Relaxed point defects in FeNi7O8 (I4/mmm)

Each is one defect in a periodic cell, named by the atoms that it adds and removes. Nearby atoms may have rearranged, and its site needn't be the most stable one. Unless it was free, the lattice is the bulk crystal's, which may come from another functional.

One Ni vacancy (Fe6Ni41O48, net moment 12 μB), relaxed in r2SCAN+U:
95
Lattice="0 5.9561 8.3487 -8.9425 -2.978 -4.1743 -17.8849 -11.9271 0.0107" pbc="T T T"
Fe -26.757 -14.831 -4.074
O -20.862 -11.925 -2.073
Ni -19.365 -10.442 -2.092
O -17.888 -8.944 -2.084
Ni -16.395 -7.453 -2.082
Ni -13.425 -7.452 -2.079
O -14.901 -5.961 -2.08
O -11.932 -5.95 -2.078
Ni -10.442 -4.478 -2.074
O -9.015 -3.059 -2.135
Ni -4.523 -1.504 -2.104
O -23.774 -11.846 -2.029
O -16.427 -10.474 -0.101
Fe -6.032 -0.074 -0.09
O -22.374 -10.472 0.02
O -19.346 -10.473 0.01
Ni -20.863 -8.963 0.013
Ni -17.865 -8.952 0.049
Ni -14.943 -8.982 0.047
O -19.419 -7.499 -0.008
O -16.364 -7.502 0.005
O -13.457 -7.496 0.001
Fe -17.89 -5.966 0.008
Ni -14.908 -5.971 0.009
Fe -11.923 -5.964 0.005
Ni -8.939 -5.956 0.001
O -13.452 -4.435 0.005
O -10.39 -4.432 0.01
O -7.483 -4.425 0.005
Ni -11.914 -2.982 0
Ni -5.982 -2.975 -0.038
Ni -8.904 -2.945 -0.036
O -10.386 -1.526 0.003
O -4.501 -1.454 0.001
Ni -2.981 0 0
O -7.42 -1.453 0.112
O -5.958 0.014 2.041
Ni -19.324 -10.423 2.115
O -23.847 -8.958 2.093
O -20.88 -8.96 2.104
O -17.986 -8.85 2.096
Ni -16.414 -7.509 2.076
Ni -19.396 -7.441 2.094
Ni -13.404 -7.449 2.085
O -17.879 -5.957 2.078
O -14.907 -5.964 2.093
O -11.914 -5.977 2.089
Ni -16.395 -4.475 2.093
Ni -13.413 -4.478 2.092
Ni -10.422 -4.475 2.09
O -14.91 -2.992 2.107
O -11.912 -2.991 2.092
O -8.939 -2.979 2.107
Ni -13.393 -1.508 2.091
Ni -10.424 -1.488 2.088
Ni -7.453 -1.488 2.12
Ni -4.481 -1.486 2.102
O -8.942 0.009 2.092
O -2.985 -0.003 2.084
Ni -7.452 1.489 2.087
Ni -4.475 1.483 2.092
Ni -17.884 -8.971 4.141
O -16.362 -7.497 4.179
O -22.403 -7.423 4.182
O -19.342 -7.417 4.194
Ni -20.875 -5.968 4.185
Ni -17.882 -5.981 4.175
Ni -14.896 -5.975 4.176
O -19.337 -4.514 4.18
O -16.427 -4.53 4.174
O -13.377 -4.528 4.18
Fe -14.899 -2.983 4.177
Ni -11.923 -2.986 4.18
O -13.37 -1.45 4.193
O -10.47 -1.443 4.179
O -7.42 -1.441 4.186
Ni -11.926 0.014 4.172
Ni -8.95 0.004 4.183
Ni -5.965 0.01 4.185
O -4.505 1.446 4.166
O -10.415 1.523 4.165
O -7.484 1.526 4.18
Ni -5.962 3 4.218
Fe -2.981 2.978 4.174
Ni -16.394 -4.483 6.24
Ni -19.372 -7.454 6.268
O -17.888 -5.985 6.319
Ni -13.423 -4.483 6.272
O -14.908 -2.992 6.253
O -11.935 -2.98 6.268
Ni -10.433 -1.494 6.267
O -8.939 -0.007 6.267
Ni -7.433 1.538 6.284
O -5.861 2.879 6.264
O -2.966 2.989 6.255
